Relaxed surfaces of NdN (Fm-3m)

Miller indices refer to the conventional cell with roughly a = 5.2 Å. A slab's termination, or an adsorbate's site, needn't be the most stable one. Unless it was free, the lattice is the bulk crystal's, which may come from another functional.

A (100) slab (6 N and 6 Nd atoms), relaxed in r2SCAN:
12
Lattice="3.6462 0 0 0 3.6462 0 0 0 28.4111" pbc="T T F"
Nd 0 0 7.832
N 1.823 1.823 7.925
N 0 0 10.274
Nd 1.823 1.823 10.329
Nd 0 0 12.925
N 1.823 1.823 12.952
N 0 0 15.459
Nd 1.823 1.823 15.486
Nd 0 0 18.082
N 1.823 1.823 18.137
N 0 0 20.487
Nd 1.823 1.823 20.579
